Relaxed point defects in Mo2S6Si (Cmm2)

Each is one defect in a periodic cell, named by the atoms that it adds and removes. Nearby atoms may have rearranged, and its site needn't be the most stable one. Unless it was free, the lattice is the bulk crystal's, which may come from another functional.

Ta in place of one Mo atom (Mo15S48Si8Ta, charge +1), loosely relaxed in HSE06:
72
Lattice="-12.1923 0 0 3.0481 11.8316 0 -6.0962 0 -11.0798" pbc="T T T"
Mo -9.151 -0.001 -11.073
S -15.236 4.818 -10.908
S -9.144 4.817 -10.905
S -12.19 7.022 -10.915
S -6.096 7.019 -10.916
S -15.197 1.543 -9.261
S -12.167 1.55 -9.254
S -6.139 1.565 -9.268
S -12.151 10.283 -9.26
S -9.117 10.277 -9.255
S -3.093 10.264 -9.269
S -9.156 1.548 -9.241
S -6.107 10.282 -9.241
Mo -7.657 -0.001 -8.296
Mo -10.618 11.828 -8.325
Mo -7.617 11.83 -8.298
Ta -1.561 11.829 -8.317
S -12.19 4.813 -7.569
S -6.096 4.812 -7.572
S -9.144 7.018 -7.574
S -3.048 7.014 -7.572
S -13.724 1.538 -6.478
S -10.668 1.546 -6.467
S -7.623 1.546 -6.469
Si -13.716 5.916 -6.474
Si -10.667 5.917 -6.474
Si -7.62 5.916 -6.474
Si -4.572 5.913 -6.474
S -10.676 10.289 -6.475
S -7.619 10.284 -6.466
S -4.574 10.284 -6.468
S -4.568 1.542 -6.418
S -1.521 10.288 -6.415
Mo -9.139 0 -5.538
Mo -6.101 0 -5.504
Mo -3.043 -0.001 -5.475
Mo -9.163 11.83 -5.549
S -9.144 4.817 -5.374
S -3.046 4.813 -5.376
S -12.193 7.021 -5.378
S -6.095 7.015 -5.377
S -12.189 1.543 -3.708
S -9.144 1.547 -3.697
S -6.102 1.551 -3.684
S -3.044 1.553 -3.669
S -9.142 10.287 -3.707
S -6.096 10.282 -3.697
S -3.053 10.279 -3.684
S 0.003 10.278 -3.668
Mo -13.708 0 -2.759
Mo -4.576 0 -2.757
Mo -7.622 11.83 -2.755
Mo -4.575 11.83 -2.763
S -6.095 4.817 -2.027
S 0.002 4.804 -2.02
S -9.146 7.015 -2.03
S -3.045 7.008 -2.035
S -10.665 1.547 -0.932
S -7.611 1.548 -0.94
S -1.532 1.545 -0.934
S -4.57 1.552 -0.927
Si -10.667 5.913 -0.928
Si -7.619 5.919 -0.929
Si -4.57 5.916 -0.93
Si -1.524 5.912 -0.928
S -7.619 10.282 -0.933
S -4.562 10.279 -0.94
S -1.521 10.278 -0.928
S 1.516 10.285 -0.934
Mo -12.199 -0.001 -0.025
Mo -6.079 11.829 -0.009
Mo -3.046 11.83 0

Ta in place of one Mo atom (Mo15S48Si8Ta, atomic moments summing to 0.8 μB), relaxed in HSE06:
72
Lattice="-12.1923 0 0 3.0481 11.8316 0 -6.0962 0 -11.0798" pbc="T T T"
Mo -9.148 -0.001 -11.072
S -15.238 4.824 -10.902
S -9.144 4.824 -10.901
S -12.191 7.014 -10.907
S -6.096 7.013 -10.909
S -15.202 1.552 -9.256
S -12.17 1.553 -9.255
S -6.138 1.571 -9.268
S -12.154 10.276 -9.256
S -9.122 10.275 -9.255
S -3.09 10.258 -9.268
S -9.153 1.551 -9.239
S -6.104 10.279 -9.239
Mo -10.667 -0.001 -8.304
Mo -7.649 -0.001 -8.297
Mo -10.621 11.83 -8.323
Ta -1.559 11.83 -8.314
S -12.191 4.82 -7.576
S -6.094 4.818 -7.577
S -9.143 7.011 -7.577
S -3.047 7.01 -7.577
S -13.721 1.537 -6.474
S -10.668 1.548 -6.469
S -7.625 1.547 -6.468
Si -13.715 5.917 -6.474
Si -10.667 5.916 -6.473
Si -7.618 5.915 -6.474
Si -4.571 5.914 -6.474
S -10.673 10.291 -6.473
S -7.619 10.282 -6.469
S -4.577 10.282 -6.468
S -4.568 1.551 -6.419
S -1.52 10.279 -6.418
Mo -9.145 -0.001 -5.533
Mo -6.106 -0.001 -5.514
Mo -3.043 -0.001 -5.481
Mo -9.151 11.83 -5.541
S -9.143 4.821 -5.37
S -3.045 4.82 -5.371
S -12.191 7.013 -5.371
S -6.095 7.009 -5.371
S -12.192 1.547 -3.706
S -9.144 1.549 -3.696
S -6.1 1.552 -3.69
S -3.045 1.555 -3.671
S -9.144 10.283 -3.705
S -6.095 10.281 -3.696
S -3.051 10.278 -3.69
S 0.003 10.275 -3.67
Mo -10.67 -0.001 -2.764
Mo -4.576 -0.001 -2.757
Mo -1.522 -0.001 -2.759
Mo -4.57 11.83 -2.761
S -6.095 4.822 -2.033
S 0.002 4.815 -2.029
S -9.145 7.007 -2.036
S -3.046 7.002 -2.039
S -10.667 1.549 -0.935
S -1.53 1.548 -0.933
S -7.615 1.551 -0.936
S -4.57 1.551 -0.927
Si -10.667 5.914 -0.928
Si -7.619 5.917 -0.929
Si -4.571 5.916 -0.93
Si -1.523 5.913 -0.928
S -7.62 10.28 -0.936
S -4.567 10.277 -0.937
S -1.521 10.278 -0.928
S 1.519 10.281 -0.933
Mo -9.148 11.83 -0.02
Mo -6.09 11.83 -0.01
Mo -3.046 11.83 -0.001
